Relaxed structures from a DFT study of the ligand transfer O* + Hacac → O-H* + acac*, which hands acac to a top In atom (originally bonded to 5 O) on bare bixbyite In2O3(111)

They can include metastable forms and reference structures, such as a clean host or a free molecule. Learned potentials proposed many of the starting structures, and made any amorphous part.

A slab (C5H8In48O74), relaxed in r2SCAN+rVV10 with the first 40 atoms held:
135
Lattice="14.3236 0 0 -7.1618 12.4046 0 0 0 27.5" pbc="T T F"
O -0.072 6.263 6
O 1.769 9.211 6
O -1.705 9.331 6
O 3.417 6.011 6.369
O -3.668 6.436 6.37
O 0.243 12.359 6.369
O 10.505 0.03 6.508
O 8.788 2.981 6.468
O 1.933 3.287 6.508
O 5.347 3.3 6.468
O 7.343 6.12 6.468
O 9.039 9.083 6.508
In -0.003 8.268 6.784
In 6.966 1.944 6.857
In 9.152 5.06 6.857
In 5.36 5.396 6.857
In -1.804 5.543 6.966
In 3.259 8.071 6.965
In -1.463 11.191 6.966
In 10.611 2.016 7.104
In 3.6 2.203 7.105
In 1.517 5.307 7.093
In 7.267 8.181 7.105
In -3.327 8.433 7.094
In 1.802 11.065 7.093
In 0.326 2.225 7.333
In -5.4 11.005 7.333
In 5.066 11.575 7.333
O 1.904 0.682 7.372
O 12.775 1.308 7.37
O 6.798 10.41 7.373
O 5.116 0.781 7.595
O 11.085 4.04 7.595
O 5.277 7.579 7.595
O -0.346 4.232 7.854
O 3.665 9.989 7.854
O -3.326 10.585 7.854
O 1.596 7.308 8.069
O -1.633 7.364 8.07
O 0.03 10.133 8.069
O 7.221 2.197 8.957
O 5.447 5.053 8.963
O 8.809 5.15 8.957
O 10.519 1.815 9.234
O 3.474 2.387 9.239
O 7.485 8.199 9.235
O 1.936 4.867 9.373
O -3.917 8.292 9.368
O 1.975 11.649 9.363
O 0.309 1.99 9.465
O -5.597 11.137 9.468
O 5.285 11.681 9.466
In 2.045 0.826 9.822
In 5.348 1.293 9.755
In 12.583 1.361 9.822
In 10.528 3.987 9.754
In 5.586 7.119 9.771
In 6.85 10.212 9.826
In 0.004 4.135 9.971
In 7.159 4.135 9.97
In -3.585 10.329 9.969
In 3.579 10.342 9.969
In 1.754 6.907 10.129
In -2.052 7.439 10.113
In 0.307 10.454 10.115
In 8.716 1.144 10.19
In 3.793 4.285 10.219
In 8.967 6.976 10.19
O -0.318 6.276 10.467
O 1.88 9.001 10.467
O -1.57 9.528 10.482
O -1.933 3.402 10.578
O 5.179 9.033 10.575
O -3.253 12.369 10.572
O 6.825 0.062 10.713
O 10.848 5.881 10.715
O 3.803 6.445 10.767
O 5.528 3.108 10.991
O 8.866 3.217 10.989
O 7.109 6.07 10.982
O 1.611 0.895 11.869
O 12.725 0.96 11.873
O 7.13 10.534 11.879
O 0.34 4.033 12.099
O -3.842 10.079 12.092
O 3.495 10.696 12.082
O 9.043 0.689 12.347
O 3.245 4.196 12.355
O 9.201 7.483 12.355
O 1.523 6.976 12.546
In -0.34 6.044 12.594
O -1.915 7.58 12.589
In 2.099 9.102 12.6
In -1.761 9.66 12.614
O 0.362 10.262 12.574
In 7.052 0.076 12.838
In -1.523 2.956 12.837
In 10.714 6.056 12.841
In -3.839 12.216 12.815
In 3.66 6.23 12.95
In 5.352 9.601 12.852
In 11.062 0.195 12.976
In 1.807 2.718 12.977
In 8.617 9.476 12.987
In 8.959 2.865 13.088
In 5.187 3.201 13.093
In 7.35 6.321 13.083
In 7.158 12.399 13.147
O -1.937 4.974 13.449
O 3.81 8.256 13.434
O 3.685 1.783 13.521
O 6.984 2.126 13.499
O 8.975 4.961 13.486
O 5.551 5.282 13.472
O -1.881 11.574 13.46
O 10.906 2.253 13.585
O 6.918 8.314 13.591
O 5.391 11.462 13.947
O 0.066 2 13.957
O -5.456 11.344 13.955
O 3.049 5.585 15.121
H 0.735 6.533 15.117
H -0.091 4.921 15.213
H 4.249 4.549 15.43
C 2.048 4.902 15.505
C 0.707 5.558 15.607
O 4.527 3.61 15.68
C 2.181 3.544 15.875
H 4.509 1.123 15.981
C 3.425 2.937 15.96
H 1.301 2.972 16.136
H 2.755 0.941 16.241
C 3.628 1.558 16.449
H 0.472 5.72 16.663
H 3.784 1.591 17.533

A slab (C5H8In48O74), relaxed in r2SCAN+rVV10 with the first 40 atoms held:
135
Lattice="14.3236 0 0 -7.1618 12.4046 0 0 0 27.5" pbc="T T F"
O -0.072 6.263 6
O 1.769 9.211 6
O -1.705 9.331 6
O 3.417 6.011 6.369
O -3.668 6.436 6.37
O 0.243 12.359 6.369
O 10.505 0.03 6.508
O 8.788 2.981 6.468
O 1.933 3.287 6.508
O 5.347 3.3 6.468
O 7.343 6.12 6.468
O 9.039 9.083 6.508
In -0.003 8.268 6.784
In 6.966 1.944 6.857
In 9.152 5.06 6.857
In 5.36 5.396 6.857
In -1.804 5.543 6.966
In 3.259 8.071 6.965
In -1.463 11.191 6.966
In 10.611 2.016 7.104
In 3.6 2.203 7.105
In 1.517 5.307 7.093
In 7.267 8.181 7.105
In -3.327 8.433 7.094
In 1.802 11.065 7.093
In 0.326 2.225 7.333
In -5.4 11.005 7.333
In 5.066 11.575 7.333
O 1.904 0.682 7.372
O 12.775 1.308 7.37
O 6.798 10.41 7.373
O 5.116 0.781 7.595
O 11.085 4.04 7.595
O 5.277 7.579 7.595
O -0.346 4.232 7.854
O 3.665 9.989 7.854
O -3.326 10.585 7.854
O 1.596 7.308 8.069
O -1.633 7.364 8.07
O 0.03 10.133 8.069
O 7.22 2.198 8.956
O 5.446 5.051 8.962
O 8.808 5.15 8.957
O 10.516 1.817 9.234
O 3.473 2.387 9.237
O 7.487 8.2 9.233
O 1.931 4.867 9.376
O -3.915 8.295 9.369
O 1.973 11.65 9.361
O 0.309 1.988 9.468
O -5.596 11.143 9.469
O 5.285 11.68 9.463
In 2.046 0.832 9.837
In 5.347 1.291 9.751
In 12.58 1.362 9.822
In 10.529 3.987 9.754
In 5.589 7.121 9.762
In 6.852 10.215 9.819
In 0.003 4.131 9.981
In 7.157 4.134 9.968
In -3.585 10.333 9.972
In 3.577 10.344 9.966
In 1.743 6.908 10.127
In -2.049 7.44 10.116
In 0.306 10.456 10.115
In 8.714 1.145 10.19
In 3.787 4.281 10.216
In 8.97 6.977 10.185
O -0.318 6.272 10.479
O 1.878 9 10.468
O -1.57 9.531 10.481
O -1.934 3.402 10.58
O 5.181 9.035 10.57
O -3.251 12.373 10.579
O 6.825 0.065 10.713
O 10.846 5.882 10.713
O 3.802 6.448 10.748
O 5.522 3.106 10.988
O 8.863 3.22 10.989
O 7.106 6.071 10.98
O 1.635 0.909 11.889
O 12.714 0.953 11.865
O 7.138 10.526 11.875
O 0.342 4.029 12.112
O -3.841 10.082 12.095
O 3.486 10.703 12.073
O 9.035 0.695 12.35
O 3.244 4.202 12.361
O 9.199 7.482 12.353
In -0.331 6.04 12.613
O 1.531 6.975 12.551
O -1.913 7.582 12.584
In 2.098 9.106 12.601
In -1.763 9.662 12.613
O 0.36 10.266 12.574
In 7.047 0.084 12.84
In 10.722 6.059 12.84
In 5.358 9.609 12.83
In -3.837 12.23 12.832
In -1.524 2.951 12.853
In 3.677 6.245 12.908
In 11.058 0.196 12.974
In 1.791 2.727 13.037
In 8.621 9.473 12.992
In 8.956 2.867 13.087
In 5.167 3.201 13.083
In 7.362 6.316 13.074
In 7.155 12.392 13.143
O -1.937 4.975 13.447
O 3.83 8.27 13.408
O 6.974 2.139 13.502
O 8.981 4.963 13.491
O 5.561 5.273 13.48
O -1.883 11.579 13.452
O 3.68 1.802 13.599
O 10.899 2.251 13.587
O 6.915 8.305 13.609
O 0.033 1.96 13.947
O 5.385 11.451 13.941
O -5.457 11.339 13.957
H 2.246 4.793 15.086
O 3.076 5.919 15.121
O 1.96 3.8 15.288
H 5.304 7.133 15.503
H 3.025 1.345 15.807
C 3.969 5.54 15.968
C 2.866 3.388 16.159
C 5.023 6.511 16.355
C 3.88 4.252 16.537
C 2.708 2 16.628
H 1.656 1.787 16.819
H 5.895 6.014 16.777
H 4.604 7.18 17.115
H 4.614 3.928 17.259
H 3.318 1.8 17.505

A slab (C5H8In48O74), relaxed in r2SCAN+rVV10 with the first 40 atoms held:
135
Lattice="14.3236 0 0 -7.1618 12.4046 0 0 0 27.5" pbc="T T F"
O -0.072 6.263 6
O 1.769 9.211 6
O -1.705 9.331 6
O 3.417 6.011 6.369
O -3.668 6.436 6.37
O 0.243 12.359 6.369
O 10.505 0.03 6.508
O 8.788 2.981 6.468
O 1.933 3.287 6.508
O 5.347 3.3 6.468
O 7.343 6.12 6.468
O 9.039 9.083 6.508
In -0.003 8.268 6.784
In 6.966 1.944 6.857
In 9.152 5.06 6.857
In 5.36 5.396 6.857
In -1.804 5.543 6.966
In 3.259 8.071 6.965
In -1.463 11.191 6.966
In 10.611 2.016 7.104
In 3.6 2.203 7.105
In 1.517 5.307 7.093
In 7.267 8.181 7.105
In -3.327 8.433 7.094
In 1.802 11.065 7.093
In 0.326 2.225 7.333
In -5.4 11.005 7.333
In 5.066 11.575 7.333
O 1.904 0.682 7.372
O 12.775 1.308 7.37
O 6.798 10.41 7.373
O 5.116 0.781 7.595
O 11.085 4.04 7.595
O 5.277 7.579 7.595
O -0.346 4.232 7.854
O 3.665 9.989 7.854
O -3.326 10.585 7.854
O 1.596 7.308 8.069
O -1.633 7.364 8.07
O 0.03 10.133 8.069
O 7.22 2.193 8.958
O 5.455 5.045 8.956
O 8.807 5.147 8.956
O 10.52 1.814 9.235
O 3.472 2.383 9.235
O 7.487 8.202 9.233
O 1.926 4.869 9.373
O -3.914 8.298 9.37
O 1.975 11.653 9.359
O 0.311 1.991 9.47
O -5.597 11.139 9.469
O 5.284 11.682 9.467
In 2.046 0.826 9.831
In 5.348 1.289 9.754
In 12.585 1.361 9.829
In 10.53 3.986 9.753
In 5.594 7.12 9.757
In 6.851 10.216 9.823
In -0.004 4.141 9.983
In 7.159 4.13 9.971
In -3.583 10.335 9.974
In 3.577 10.345 9.965
In 1.734 6.908 10.134
In -2.05 7.435 10.114
In 0.306 10.458 10.111
In 8.716 1.145 10.191
In 3.791 4.281 10.194
In 8.968 6.977 10.181
O -0.335 6.271 10.496
O 1.878 9.012 10.455
O -1.567 9.523 10.487
O -1.935 3.397 10.58
O 5.179 9.033 10.573
O -3.251 12.374 10.582
O 6.826 0.058 10.715
O 10.84 5.887 10.706
O 3.814 6.443 10.729
O 5.522 3.106 10.988
O 8.867 3.217 10.99
O 7.106 6.069 10.977
O 1.626 0.892 11.883
O 12.724 0.955 11.881
O 7.129 10.532 11.878
O 0.341 4.039 12.113
O -3.843 10.086 12.097
O 3.492 10.692 12.082
O 9.038 0.686 12.349
O 3.24 4.194 12.334
O 9.193 7.484 12.349
O 1.555 6.973 12.468
O -1.911 7.587 12.64
In 2.097 9.095 12.587
In -1.766 9.667 12.613
O 0.361 10.257 12.599
In -0.333 6.041 12.653
In 7.049 0.08 12.842
In 10.704 6.055 12.832
In 5.354 9.603 12.831
In -1.527 2.955 12.855
In 3.689 6.217 12.878
In -3.842 12.233 12.858
In 11.058 0.192 12.978
In 1.8 2.717 12.983
In 8.616 9.474 12.984
In 8.957 2.864 13.09
In 5.163 3.198 13.088
In 7.352 6.316 13.073
In 7.157 12.397 13.164
O -1.976 4.958 13.411
O 3.818 8.247 13.426
O 6.974 2.136 13.492
O 8.965 4.961 13.487
O 5.55 5.275 13.473
O -1.883 11.582 13.457
O 3.662 1.818 13.593
O 10.896 2.24 13.595
O 6.908 8.305 13.601
O 0.065 1.996 13.954
O -5.466 11.33 13.958
O 5.383 11.448 13.953
H 1.416 5.834 14.94
O 0.419 6.145 15.028
O 2.842 5.955 15.088
H -1.389 7.94 15.059
H 5.047 7.093 15.619
C 0.513 7.287 15.696
C 2.929 7.034 15.768
C -0.781 7.951 15.97
C 1.744 7.755 16.09
C 4.257 7.471 16.265
H 4.321 8.555 16.34
H -0.649 8.968 16.332
H -1.333 7.37 16.714
H 1.811 8.669 16.661
H 4.396 7.048 17.267
